Relaxed point defects in Zn2Ti3O8 (P4332)

Each is one defect in a periodic cell, named by the atoms that it adds and removes. Nearby atoms may have rearranged, and its site needn't be the most stable one. Unless it was free, the lattice is the bulk crystal's, which may come from another functional.

One Ti vacancy (O64Ti23Zn16, charge -3, atomic moments summing to 0.9 μB), loosely relaxed in r2SCAN:
103
Lattice="8.3754 8.3754 0 8.3754 0 -8.3754 0 8.3754 -8.3754" pbc="T T T"
Zn 14.632 14.703 -14.734
Zn 10.523 10.52 -14.592
Ti 7.475 9.422 -13.702
O 13.489 13.479 -13.733
Ti 13.696 11.619 -13.59
O 7.192 7.461 -13.466
O 9.268 9.508 -13.546
O 11.673 11.675 -13.526
Ti 11.532 13.675 -13.506
Zn 12.592 8.453 -12.609
Zn 8.43 12.509 -12.485
O 7.458 9.283 -11.664
O 13.479 11.389 -11.714
O 11.389 13.5 -11.675
Ti 7.378 7.235 -11.627
O 11.379 9.542 -11.601
O 9.594 11.344 -11.511
O 7.439 5.37 -11.384
O 5.368 7.446 -11.361
O 9.272 7.464 -11.437
Ti 9.513 9.448 -11.366
Ti 11.562 11.508 -11.307
Zn 6.304 10.368 -10.544
Zn 14.667 10.445 -10.526
Zn 10.41 6.269 -10.433
Zn 10.412 14.584 -10.417
O 7.206 7.194 -9.564
O 9.353 9.391 -9.577
O 11.695 11.622 -9.598
O 7.464 3.293 -9.543
Ti 5.132 7.326 -9.517
Ti 13.521 7.304 -9.524
O 7.154 11.688 -9.535
Ti 7.239 5.152 -9.428
Ti 7.281 13.399 -9.414
Ti 9.421 3.046 -9.33
O 9.291 5.107 -9.292
O 5.406 5.383 -9.28
O 3.283 7.202 -9.288
O 11.65 7.222 -9.279
O 5.32 9.265 -9.281
O 13.738 9.298 -9.267
O 9.249 13.605 -9.253
Zn 8.317 8.358 -8.401
Zn 12.549 4.242 -8.347
Zn 4.156 4.259 -8.273
O 9.54 3.278 -7.485
O 7.482 5.362 -7.46
O 5.108 7.465 -7.465
O 13.473 7.47 -7.461
O 7.462 13.692 -7.45
O 9.563 7.193 -7.423
O 1.2 7.263 -7.417
Ti 5.214 9.52 -7.428
Ti 13.627 9.518 -7.428
Ti 9.33 13.449 -7.352
Ti 2.99 7.42 -7.326
Ti 11.423 7.422 -7.329
O 9.495 11.665 -7.311
O 7.186 0.929 -7.189
O 5.144 2.995 -7.172
Ti 9.333 5.241 -7.225
O 3.006 5.381 -7.189
O 11.379 5.37 -7.211
O 3.282 9.282 -7.21
O 7.18 9.287 -7.17
O 11.663 9.264 -7.194
O 5.111 11.359 -7.207
Zn 6.22 6.338 -6.321
Zn 10.524 10.495 -6.267
O 5.359 1.185 -5.372
O 5.097 5.081 -5.354
O 9.553 5.113 -5.388
O 1.191 5.161 -5.369
O 3.274 7.186 -5.365
O 11.642 7.17 -5.378
O 5.37 9.556 -5.378
Ti 7.422 9.423 -5.329
Ti 5.332 3.238 -5.234
O 7.182 3.008 -5.107
O 3.26 3.281 -5.1
Ti 3.081 5.346 -5.141
O 7.199 7.472 -5.076
O 9.281 9.516 -5.101
O 7.192 11.373 -5.132
Zn 4.251 0.04 -4.248
Zn 0.054 4.151 -4.178
O 2.986 1.176 -3.268
O 5.058 3 -3.291
O 3.026 5.101 -3.275
O 7.463 9.304 -3.276
Ti 7.31 7.225 -3.206
Ti 3.226 3.146 -3.059
Ti 9.509 9.319 -3.148
O 1.173 3.011 -3.015
O 7.452 5.394 -3.031
O 5.354 7.449 -3.007
O 9.288 7.482 -3.021
O 0.925 1.201 -1.184
O 3.001 3.261 -1.2
O 7.17 7.239 -1.207
O 5.363 5.428 -0.92
Zn 8.316 8.304 -0.052

One interstitial Ti atom (O64Ti25Zn16, charge +3, atomic moments summing to 0.9 μB), relaxed in r2SCAN:
105
Lattice="8.3754 8.3754 0 8.3754 0 -8.3754 0 8.3754 -8.3754" pbc="T T T"
Zn 14.594 14.734 -14.717
Zn 10.49 10.542 -14.611
Ti 7.436 9.431 -13.731
O 13.486 13.475 -13.717
O 7.223 7.472 -13.489
O 9.29 9.557 -13.471
O 11.699 11.642 -13.493
Ti 13.644 11.641 -13.533
Ti 11.518 13.766 -13.524
Zn 8.449 12.511 -12.574
O 7.488 9.293 -11.66
O 11.387 9.6 -11.652
O 11.405 13.458 -11.668
Ti 7.337 7.225 -11.644
O 13.515 11.426 -11.649
Ti 9.527 9.297 -11.54
O 7.456 5.379 -11.403
O 5.379 7.45 -11.396
O 9.301 7.473 -11.419
O 9.565 11.422 -11.363
Ti 11.637 11.528 -11.426
Zn 6.336 10.407 -10.545
Zn 14.734 10.417 -10.483
Zn 10.418 6.23 -10.425
Zn 10.43 14.618 -10.43
O 7.482 3.296 -9.552
O 7.195 7.207 -9.579
Ti 5.148 7.329 -9.568
O 9.32 9.595 -9.575
Ti 13.477 7.349 -9.532
O 11.416 11.629 -9.546
Ti 7.229 13.603 -9.526
Ti 7.247 5.14 -9.441
Ti 9.541 11.428 -9.413
Ti 9.439 3.057 -9.325
O 9.294 5.105 -9.294
O 5.392 5.394 -9.319
O 3.293 7.216 -9.278
O 11.653 7.229 -9.305
O 5.364 9.296 -9.28
O 13.74 9.281 -9.294
O 7.407 11.623 -9.33
O 9.278 13.462 -9.289
Zn 8.344 8.322 -8.467
Zn 4.196 4.267 -8.318
Zn 12.508 4.278 -8.338
O 9.548 3.295 -7.483
O 7.485 5.361 -7.483
O 9.567 7.213 -7.455
O 5.117 7.505 -7.455
O 13.476 7.47 -7.493
O 9.363 11.596 -7.452
O 1.168 7.218 -7.446
Ti 5.172 9.468 -7.447
Ti 13.618 9.54 -7.439
O 7.419 13.556 -7.439
Ti 3.045 7.448 -7.341
Ti 11.412 7.457 -7.341
Ti 7.34 11.526 -7.34
O 7.198 0.946 -7.198
O 5.131 3.006 -7.201
Ti 9.327 5.25 -7.246
O 2.988 5.375 -7.228
O 11.396 5.394 -7.188
O 3.273 9.326 -7.234
O 11.656 9.301 -7.229
O 7.276 9.508 -7.23
O 5.308 11.448 -7.241
Ti 9.401 13.695 -7.233
Zn 6.224 6.293 -6.366
Zn 10.543 10.52 -6.22
O 5.387 1.199 -5.39
O 1.195 5.13 -5.401
O 5.096 5.101 -5.365
O 9.585 5.13 -5.39
O 3.275 7.197 -5.404
O 11.638 7.215 -5.378
O 5.404 9.587 -5.391
O 7.249 11.456 -5.35
Ti 7.44 9.324 -5.269
Ti 5.349 3.247 -5.243
O 7.193 3.012 -5.131
O 3.284 3.295 -5.105
Ti 3.162 5.343 -5.116
O 7.237 7.451 -5.137
O 9.274 9.544 -5.107
Zn 4.265 0.075 -4.259
Zn 4.246 8.436 -4.249
Zn 0.09 4.151 -4.135
O 3.021 1.19 -3.263
O 5.114 3.039 -3.28
O 3.041 5.113 -3.286
Ti 7.34 7.231 -3.255
O 7.448 9.302 -3.322
Ti 9.574 9.338 -3.143
O 1.202 3.001 -3.021
Ti 3.268 3.157 -3.039
O 7.438 5.354 -3.033
O 5.41 7.462 -3.013
O 9.267 7.478 -3.03
O 0.937 1.202 -1.21
O 3.023 3.27 -1.193
O 7.228 7.172 -1.187
O 5.394 5.382 -0.964
Zn 8.33 8.378 -0.067

O in place of one Zn atom (O65Ti24Zn15, charge +2), loosely relaxed in r2SCAN:
104
Lattice="8.3754 8.3754 0 8.3754 0 -8.3754 0 8.3754 -8.3754" pbc="T T T"
Zn 14.613 14.753 -14.731
Zn 10.549 10.543 -14.58
O 13.493 13.499 -13.727
Ti 13.726 11.652 -13.618
O 7.244 7.499 -13.481
Ti 7.46 9.428 -13.506
O 9.297 9.539 -13.471
O 11.668 11.689 -13.463
Ti 11.55 13.743 -13.47
Zn 8.436 12.504 -12.49
O 7.467 9.297 -11.653
O 13.485 11.412 -11.66
Ti 7.353 7.138 -11.617
O 11.417 9.561 -11.623
O 11.413 13.502 -11.637
Ti 9.608 9.325 -11.48
O 7.462 5.325 -11.383
O 5.402 7.439 -11.395
O 9.281 7.47 -11.402
O 9.583 11.364 -11.392
Ti 11.64 11.547 -11.405
Zn 14.746 10.425 -10.556
Zn 10.467 6.248 -10.469
Zn 6.33 10.432 -10.483
Zn 10.382 14.616 -10.384
O 7.19 7.167 -9.584
O 9.304 9.559 -9.571
O 11.375 11.637 -9.565
O 7.466 11.663 -9.557
O 7.496 3.293 -9.537
Ti 5.093 7.344 -9.547
Ti 13.57 7.335 -9.54
Ti 7.159 5.142 -9.4
Ti 7.211 13.523 -9.414
Ti 9.445 3.253 -9.294
O 9.31 5.109 -9.295
O 5.345 5.365 -9.33
O 3.264 7.213 -9.273
O 11.673 7.186 -9.288
O 5.317 9.285 -9.305
O 13.774 9.315 -9.28
Ti 9.408 11.43 -9.322
O 9.27 13.474 -9.263
Zn 8.311 8.322 -8.454
Zn 12.502 4.234 -8.322
Zn 4.105 4.252 -8.326
O 8.287 0.451 -8.249
O 7.588 1.243 -7.46
O 7.457 5.349 -7.472
O 9.545 7.19 -7.45
O 5.093 7.464 -7.488
O 13.491 7.534 -7.469
Ti 5.183 9.524 -7.458
Ti 13.372 9.534 -7.482
O 9.505 11.647 -7.49
O 7.439 13.71 -7.457
O 9.566 3.322 -7.443
Ti 11.392 7.352 -7.387
O 1.22 7.128 -7.3
Ti 3.023 7.401 -7.301
O 11.564 9.296 -7.31
O 5.123 3.012 -7.219
O 3.002 5.343 -7.167
O 11.364 5.381 -7.186
O 3.255 9.27 -7.197
O 7.161 9.295 -7.223
O 5.098 11.37 -7.189
Ti 9.278 13.632 -7.21
Ti 9.293 5.262 -7.14
Zn 6.198 6.336 -6.335
Zn 10.5 10.571 -6.279
O 5.464 1.143 -5.529
O 11.65 7.206 -5.413
Ti 7.32 9.368 -5.392
O 5.36 9.56 -5.388
Ti 5.346 3.248 -5.28
O 1.183 5.03 -5.348
O 5.1 5.066 -5.346
O 9.561 5.155 -5.336
O 3.271 7.14 -5.337
O 9.28 9.458 -5.24
O 7.203 2.992 -5.127
O 3.297 3.214 -5.098
Ti 3.113 5.3 -5.123
O 7.169 7.464 -5.089
O 7.185 11.338 -5.118
Zn 4.319 0.039 -4.299
Zn 4.24 8.416 -4.258
Zn 0.066 4.04 -4.105
Ti 9.54 9.259 -3.448
O 3.022 1.121 -3.305
O 5.103 2.951 -3.31
O 2.991 4.997 -3.27
O 7.534 9.286 -3.281
Ti 7.335 7.217 -3.203
Ti 3.275 3.052 -3.043
O 7.453 5.369 -3.017
O 5.364 7.473 -3.008
O 9.3 7.47 -3.041
O 1.158 2.815 -2.915
O 2.996 3.198 -1.177
O 7.137 7.137 -1.241
O 5.354 5.364 -0.92
O 0.735 1.076 -0.68

O in place of one Zn atom (O65Ti24Zn15, charge -2), loosely relaxed in r2SCAN:
104
Lattice="8.3754 8.3754 0 8.3754 0 -8.3754 0 8.3754 -8.3754" pbc="T T T"
Zn 14.615 14.707 -14.721
Zn 10.511 10.492 -14.597
Ti 7.423 9.4 -13.762
O 13.474 13.458 -13.724
Ti 13.714 11.601 -13.599
O 7.196 7.454 -13.457
O 9.276 9.531 -13.451
O 11.648 11.643 -13.468
Ti 11.516 13.698 -13.508
Zn 8.425 12.475 -12.51
O 11.375 13.47 -11.654
Ti 7.312 7.244 -11.605
O 7.463 9.272 -11.633
O 11.364 9.549 -11.631
O 13.453 11.388 -11.645
Ti 9.507 9.31 -11.506
O 7.446 5.389 -11.377
O 5.355 7.445 -11.36
O 9.282 7.459 -11.37
O 9.56 11.363 -11.372
Ti 11.596 11.506 -11.408
Zn 6.331 10.419 -10.517
Zn 14.69 10.389 -10.505
Zn 10.418 6.19 -10.4
Zn 10.387 14.599 -10.398
O 7.395 3.319 -9.551
O 7.179 7.198 -9.553
O 11.375 11.635 -9.567
Ti 5.122 7.325 -9.499
Ti 13.542 7.322 -9.534
O 9.302 9.558 -9.545
O 7.465 11.657 -9.548
Ti 7.218 5.137 -9.419
Ti 7.205 13.54 -9.396
Ti 9.397 2.99 -9.3
O 9.276 5.043 -9.273
O 5.368 5.367 -9.297
O 3.282 7.169 -9.276
O 11.656 7.169 -9.273
O 5.332 9.29 -9.275
O 13.677 9.27 -9.293
Ti 9.397 11.414 -9.285
O 9.275 13.465 -9.262
Zn 8.322 8.314 -8.42
Zn 4.128 4.225 -8.314
Zn 12.502 4.23 -8.297
O 9.533 3.253 -7.46
O 7.47 5.349 -7.458
O 5.109 7.462 -7.469
O 13.468 7.459 -7.461
O 9.547 11.623 -7.463
O 7.447 13.68 -7.454
O 9.56 7.169 -7.449
Ti 5.232 9.502 -7.414
Ti 13.666 9.501 -7.426
O 1.198 7.144 -7.339
Ti 2.974 7.418 -7.327
Ti 11.422 7.435 -7.345
O 7.133 1.001 -7.155
O 5.102 2.984 -7.187
Ti 9.319 5.221 -7.22
O 3.006 5.353 -7.19
O 11.362 5.353 -7.17
O 3.305 9.267 -7.16
O 7.195 9.296 -7.179
O 11.629 9.255 -7.19
O 5.115 11.359 -7.178
Ti 9.312 13.666 -7.22
Zn 6.22 6.327 -6.328
Zn 10.512 10.496 -6.194
O 5.355 1.173 -5.351
O 1.174 5.087 -5.369
O 9.547 5.098 -5.374
O 3.259 7.165 -5.368
O 11.63 7.161 -5.367
O 5.373 9.557 -5.364
O 5.103 5.078 -5.348
Ti 7.444 9.387 -5.319
Ti 5.329 3.226 -5.239
O 7.175 2.994 -5.118
O 3.278 3.281 -5.102
Ti 3.134 5.317 -5.132
O 7.203 7.446 -5.09
O 7.18 11.375 -5.105
O 9.27 9.529 -5.049
Zn 4.223 8.425 -4.257
Zn 4.214 0.044 -4.241
Zn 0.047 4.125 -4.117
O 2.985 1.215 -3.346
O 5.089 3.023 -3.273
O 2.997 5.094 -3.3
O 7.412 9.266 -3.314
Ti 7.3 7.189 -3.207
O 1.143 2.984 -2.954
Ti 3.239 3.102 -3.039
O 7.453 5.347 -3.028
O 5.326 7.424 -3.021
O 9.263 7.468 -2.995
Ti 9.455 9.312 -3.027
O 3.023 3.339 -1.214
O 7.107 7.111 -1.249
O 1.749 1.12 -1.1
O 0.289 1.166 -1.139
O 5.356 5.335 -0.91

O in place of one Zn atom (O65Ti24Zn15, charge +1, atomic moments summing to 0.9 μB), loosely relaxed in r2SCAN:
104
Lattice="8.3754 8.3754 0 8.3754 0 -8.3754 0 8.3754 -8.3754" pbc="T T T"
Zn 14.629 14.745 -14.746
Zn 10.555 10.543 -14.603
O 13.503 13.492 -13.735
Ti 7.485 9.437 -13.565
Ti 13.736 11.643 -13.627
O 7.247 7.501 -13.502
O 9.317 9.545 -13.48
O 11.675 11.692 -13.472
Ti 11.558 13.747 -13.482
Zn 8.455 12.5 -12.506
O 7.473 9.298 -11.672
O 13.489 11.406 -11.669
Ti 7.349 7.17 -11.639
O 11.412 9.559 -11.63
O 11.415 13.501 -11.646
Ti 9.594 9.321 -11.495
O 7.465 5.351 -11.393
O 5.4 7.442 -11.391
O 9.289 7.468 -11.41
O 9.596 11.364 -11.396
Ti 11.644 11.541 -11.413
Zn 14.753 10.417 -10.557
Zn 10.466 6.246 -10.465
Zn 6.344 10.42 -10.492
Zn 10.38 14.61 -10.388
O 7.471 3.319 -9.553
O 7.191 7.182 -9.595
Ti 13.58 7.322 -9.553
O 9.318 9.557 -9.581
O 11.386 11.636 -9.575
O 7.479 11.655 -9.567
Ti 5.089 7.345 -9.537
Ti 7.174 5.158 -9.407
Ti 7.204 13.521 -9.41
Ti 9.418 3.231 -9.269
O 9.305 5.111 -9.295
O 5.354 5.374 -9.329
O 3.258 7.207 -9.273
O 11.682 7.184 -9.292
O 5.317 9.286 -9.303
O 13.76 9.304 -9.305
Ti 9.413 11.429 -9.32
O 9.274 13.467 -9.263
Zn 8.32 8.326 -8.459
Zn 4.114 4.25 -8.331
Zn 12.494 4.224 -8.322
O 8.154 0.522 -8.195
O 7.464 5.37 -7.472
O 9.567 7.208 -7.458
O 5.103 7.46 -7.49
O 13.513 7.526 -7.485
Ti 5.183 9.507 -7.452
Ti 13.469 9.546 -7.494
O 9.528 11.627 -7.495
O 7.442 13.682 -7.464
O 7.423 1.335 -7.361
O 9.561 3.346 -7.426
Ti 11.42 7.377 -7.388
O 1.221 7.1 -7.302
Ti 2.994 7.392 -7.306
O 11.628 9.291 -7.291
O 5.112 3.016 -7.204
O 3.015 5.328 -7.161
Ti 9.304 5.282 -7.155
O 11.375 5.388 -7.187
O 3.267 9.262 -7.194
O 7.169 9.289 -7.224
O 5.101 11.361 -7.192
Ti 9.292 13.632 -7.21
Zn 6.189 6.325 -6.329
Zn 10.527 10.551 -6.281
O 5.456 1.151 -5.492
O 11.664 7.209 -5.41
Ti 7.326 9.358 -5.391
O 5.367 9.551 -5.384
Ti 5.339 3.232 -5.26
O 1.185 5.022 -5.349
O 5.101 5.057 -5.331
O 9.568 5.17 -5.345
O 3.265 7.131 -5.337
O 9.287 9.46 -5.225
O 7.197 2.998 -5.108
O 3.293 3.207 -5.083
Ti 3.116 5.294 -5.126
O 7.175 7.455 -5.094
O 7.194 11.336 -5.123
Zn 4.313 0.048 -4.287
Zn 4.235 8.41 -4.263
Zn 0.06 4.047 -4.103
Ti 9.526 9.262 -3.424
O 3.01 1.115 -3.28
O 5.092 2.949 -3.289
O 2.988 4.994 -3.265
O 7.525 9.277 -3.291
Ti 7.334 7.19 -3.198
Ti 3.264 3.053 -3.031
O 7.461 5.349 -3.033
O 5.359 7.453 -3.024
O 9.296 7.468 -3.036
O 1.15 2.823 -2.907
O 7.132 7.104 -1.258
O 2.973 3.19 -1.165
O 5.347 5.341 -0.928
O 0.633 1.152 -0.624

O in place of one Zn atom (O65Ti24Zn15, charge -1, atomic moments summing to 0.9 μB), loosely relaxed in r2SCAN:
104
Lattice="8.3754 8.3754 0 8.3754 0 -8.3754 0 8.3754 -8.3754" pbc="T T T"
Zn 14.623 14.725 -14.734
Zn 10.518 10.496 -14.571
Ti 7.428 9.4 -13.745
O 13.481 13.476 -13.728
Ti 13.716 11.636 -13.606
O 7.201 7.452 -13.455
O 11.659 11.66 -13.467
Ti 11.511 13.718 -13.502
O 9.277 9.532 -13.444
Zn 4.27 8.396 -12.611
Zn 8.425 12.481 -12.513
O 13.463 11.393 -11.654
O 11.38 13.48 -11.654
Ti 7.328 7.232 -11.607
O 7.463 9.263 -11.623
O 11.363 9.562 -11.628
Ti 9.507 9.311 -11.501
O 7.47 5.373 -11.367
O 5.372 7.417 -11.353
O 9.29 7.459 -11.366
O 9.565 11.37 -11.378
Ti 11.608 11.514 -11.402
Zn 6.335 10.413 -10.518
Zn 14.715 10.393 -10.536
Zn 10.418 6.2 -10.389
Zn 10.379 14.615 -10.401
O 11.372 11.643 -9.566
O 7.459 11.669 -9.568
O 7.414 3.307 -9.55
O 7.183 7.183 -9.548
Ti 5.116 7.308 -9.496
Ti 13.54 7.333 -9.542
O 9.298 9.571 -9.547
Ti 7.219 5.136 -9.412
Ti 7.2 13.545 -9.419
O 9.287 5.035 -9.269
O 5.372 5.357 -9.292
O 3.279 7.16 -9.265
O 11.663 7.181 -9.281
O 5.311 9.288 -9.289
O 13.706 9.285 -9.303
Ti 9.392 11.428 -9.312
O 9.266 13.481 -9.267
Ti 9.374 3.023 -9.25
Zn 8.325 8.317 -8.433
Zn 4.123 4.225 -8.313
Zn 12.505 4.242 -8.299
O 7.467 5.357 -7.451
O 9.562 7.176 -7.46
O 5.107 7.465 -7.465
O 13.473 7.469 -7.47
Ti 5.192 9.51 -7.45
O 9.525 11.645 -7.485
O 7.434 13.679 -7.468
O 9.524 3.257 -7.43
Ti 11.429 7.441 -7.35
Ti 13.674 9.51 -7.445
O 1.194 7.14 -7.341
Ti 2.967 7.399 -7.317
O 5.094 2.989 -7.174
Ti 9.317 5.247 -7.211
O 3.002 5.345 -7.174
O 11.362 5.36 -7.172
O 3.286 9.263 -7.163
O 7.17 9.299 -7.21
O 11.646 9.26 -7.224
O 5.106 11.362 -7.179
Ti 9.289 13.66 -7.22
O 7.14 1.001 -7.143
Zn 6.202 6.318 -6.313
Zn 10.563 10.553 -6.298
O 5.358 1.174 -5.353
O 1.164 5.064 -5.365
O 9.55 5.118 -5.369
O 3.247 7.153 -5.354
O 11.63 7.184 -5.37
Ti 7.319 9.368 -5.373
O 5.361 9.547 -5.362
O 5.081 5.071 -5.333
Ti 5.323 3.218 -5.229
O 9.283 9.487 -5.227
O 7.165 2.994 -5.097
O 3.263 3.254 -5.078
Ti 3.115 5.306 -5.135
O 7.176 7.468 -5.08
O 7.178 11.355 -5.107
Zn 4.197 8.415 -4.24
Zn 0.05 4.092 -4.102
Ti 9.552 9.303 -3.428
O 3.011 1.166 -3.289
O 5.071 3.019 -3.251
O 2.971 5.062 -3.281
O 7.514 9.291 -3.303
Ti 7.333 7.215 -3.166
Ti 3.239 3.13 -3.003
O 7.473 5.371 -3.036
O 5.352 7.463 -3.02
O 9.303 7.5 -3.038
O 1.136 2.869 -2.943
O 2.997 3.304 -1.186
O 7.119 7.13 -1.243
O 1.621 1.076 -0.885
O 5.349 5.346 -0.932
O 0.305 1.1 -0.825

O in place of one Ti atom (O65Ti23Zn16, charge -2), loosely relaxed in r2SCAN:
104
Lattice="8.3754 8.3754 0 8.3754 0 -8.3754 0 8.3754 -8.3754" pbc="T T T"
Zn 14.653 14.712 -14.701
Zn 10.519 10.524 -14.582
Ti 7.458 9.411 -13.687
O 13.497 13.476 -13.736
Ti 13.691 11.614 -13.603
O 9.304 9.501 -13.45
O 11.674 11.676 -13.521
Ti 11.542 13.68 -13.511
O 7.251 7.457 -13.425
Zn 8.441 12.514 -12.475
O 13.496 11.39 -11.727
O 11.408 13.505 -11.671
Ti 7.401 7.27 -11.565
O 7.485 9.309 -11.617
O 11.391 9.535 -11.609
Ti 9.561 9.492 -11.467
O 9.609 11.353 -11.482
O 7.511 5.402 -11.371
O 5.4 7.451 -11.357
Ti 11.596 11.543 -11.306
O 9.29 7.567 -11.241
Zn 6.237 10.341 -10.56
Zn 14.677 10.453 -10.534
Zn 10.438 6.249 -10.415
Zn 10.399 14.581 -10.43
O 11.773 11.615 -9.609
O 6.916 11.763 -9.574
O 7.474 3.296 -9.543
O 7.198 7.212 -9.526
Ti 5.118 7.305 -9.518
Ti 13.513 7.347 -9.531
Ti 7.218 13.439 -9.454
Ti 7.263 5.148 -9.419
Ti 9.428 3.034 -9.321
O 9.307 5.098 -9.274
O 5.424 5.379 -9.29
O 3.269 7.193 -9.292
O 11.648 7.258 -9.271
O 5.284 9.244 -9.279
O 13.767 9.319 -9.252
O 9.498 9.631 -9.289
O 9.216 13.581 -9.292
O 9.169 11.013 -8.938
Zn 12.554 4.246 -8.364
Zn 8.324 8.332 -8.386
Zn 4.205 4.241 -8.263
O 9.57 11.482 -7.571
O 9.543 3.266 -7.475
O 7.491 5.362 -7.456
O 5.078 7.447 -7.458
O 7.47 13.688 -7.452
O 1.181 7.174 -7.429
O 9.582 7.192 -7.421
O 13.504 7.474 -7.449
Ti 5.207 9.523 -7.433
Ti 13.65 9.505 -7.417
Ti 9.314 13.542 -7.435
Ti 3.017 7.412 -7.326
Ti 11.443 7.415 -7.324
O 7.239 0.914 -7.158
O 5.183 2.982 -7.156
Ti 9.345 5.239 -7.217
O 3.007 5.362 -7.225
O 11.388 5.37 -7.209
O 3.248 9.262 -7.203
O 7.162 9.304 -7.192
O 11.713 9.255 -7.182
O 5.082 11.351 -7.215
Zn 6.223 6.331 -6.326
Zn 10.55 10.451 -6.245
O 1.191 4.976 -5.49
O 5.082 5.079 -5.365
O 9.565 5.11 -5.381
O 3.22 7.153 -5.371
O 11.654 7.171 -5.37
O 5.355 9.545 -5.391
O 5.408 1.167 -5.345
Ti 7.412 9.427 -5.345
Ti 5.354 3.244 -5.228
Ti 3.07 5.291 -5.187
O 7.184 11.369 -5.153
O 7.204 2.998 -5.099
O 3.272 3.253 -5.135
O 7.194 7.477 -5.095
O 9.271 9.522 -5.115
Zn 4.211 8.419 -4.267
Zn 4.257 0.034 -4.235
Zn 0.042 4.139 -4.18
O 2.98 1.174 -3.284
O 5.036 3.003 -3.315
O 2.967 5.091 -3.318
O 7.463 9.308 -3.291
Ti 7.302 7.238 -3.227
Ti 9.501 9.314 -3.155
Ti 3.204 3.14 -3.072
O 7.432 5.404 -3.055
O 1.165 2.996 -3.014
O 5.348 7.465 -3.016
O 9.279 7.479 -3.033
O 0.931 1.188 -1.182
O 3.004 3.262 -1.214
O 7.165 7.248 -1.22
O 5.322 5.484 -0.915
Zn 8.327 8.292 -0.063

O in place of one Ti atom (O65Ti23Zn16, charge -4), loosely relaxed in r2SCAN:
104
Lattice="8.3754 8.3754 0 8.3754 0 -8.3754 0 8.3754 -8.3754" pbc="T T T"
Zn 14.56 14.711 -14.716
Zn 10.51 10.533 -14.635
Ti 7.446 9.404 -13.726
O 13.465 13.471 -13.729
O 9.243 9.488 -13.645
Ti 13.673 11.615 -13.587
O 11.652 11.682 -13.555
O 7.126 7.48 -13.501
Ti 11.5 13.672 -13.511
Zn 8.463 12.478 -12.519
Ti 7.406 7.203 -11.653
O 9.258 7.346 -11.691
O 7.462 9.266 -11.702
O 11.412 9.529 -11.706
O 13.459 11.389 -11.732
O 11.341 13.485 -11.689
Ti 9.541 9.359 -11.473
O 9.587 11.287 -11.548
O 7.396 5.333 -11.42
O 5.317 7.445 -11.395
Ti 11.516 11.473 -11.34
Zn 6.334 10.361 -10.578
Zn 10.367 6.345 -10.467
Zn 14.653 10.476 -10.532
Zn 10.413 14.553 -10.38
O 9.504 9.053 -9.786
O 7.176 7.167 -9.656
O 7.465 3.311 -9.559
Ti 5.174 7.34 -9.569
O 11.727 11.611 -9.644
Ti 7.219 5.205 -9.454
Ti 13.535 7.284 -9.543
O 7.15 11.665 -9.509
Ti 7.301 13.376 -9.43
Ti 9.393 3.083 -9.336
O 9.286 5.147 -9.316
O 5.39 5.385 -9.272
O 3.293 7.191 -9.292
O 11.674 7.186 -9.307
O 5.326 9.278 -9.302
O 13.732 9.291 -9.304
O 9.265 13.559 -9.193
Zn 12.556 4.249 -8.362
Zn 4.119 4.258 -8.294
Zn 8.691 8.943 -8.154
O 9.629 10.743 -7.924
O 9.532 3.322 -7.504
O 7.477 5.392 -7.477
O 5.106 7.478 -7.476
O 13.497 7.461 -7.511
Ti 13.628 9.533 -7.468
O 7.419 13.802 -7.474
O 1.208 7.281 -7.429
O 9.59 7.255 -7.416
Ti 3.04 7.43 -7.359
Ti 11.458 7.399 -7.352
Ti 5.227 9.527 -7.45
Ti 9.32 5.322 -7.266
Ti 9.265 13.624 -7.311
O 7.174 0.941 -7.223
O 5.141 3.01 -7.194
O 2.974 5.368 -7.195
O 11.383 5.375 -7.232
O 11.727 9.224 -7.173
O 3.281 9.291 -7.243
O 5.111 11.365 -7.22
O 7.152 9.297 -7.136
O 9.176 11.768 -6.953
Zn 6.223 6.359 -6.333
Zn 10.588 10.445 -6.177
O 5.349 1.211 -5.392
O 5.1 5.097 -5.37
O 9.537 5.143 -5.421
O 3.297 7.186 -5.403
O 11.657 7.161 -5.393
O 5.359 9.556 -5.391
Ti 5.343 3.261 -5.255
O 1.172 5.26 -5.339
Ti 7.396 9.433 -5.284
O 7.179 3.017 -5.132
O 3.255 3.309 -5.111
Ti 3.057 5.355 -5.149
O 7.204 7.471 -5.069
O 9.263 9.493 -5.08
O 7.163 11.367 -5.086
Zn 4.244 0.055 -4.277
Zn 4.258 8.415 -4.258
Zn 0.064 4.153 -4.199
O 2.987 1.198 -3.289
O 5.067 3.011 -3.303
O 3.029 5.119 -3.278
O 7.459 9.297 -3.256
Ti 7.339 7.208 -3.205
Ti 3.235 3.18 -3.053
Ti 9.519 9.325 -3.133
O 1.181 3.022 -3.028
O 7.503 5.37 -3.027
O 5.381 7.414 -3.029
O 9.309 7.482 -2.999
O 0.932 1.224 -1.181
O 3 3.275 -1.207
O 7.19 7.235 -1.226
O 5.381 5.407 -0.958
Zn 8.313 8.324 -0.066
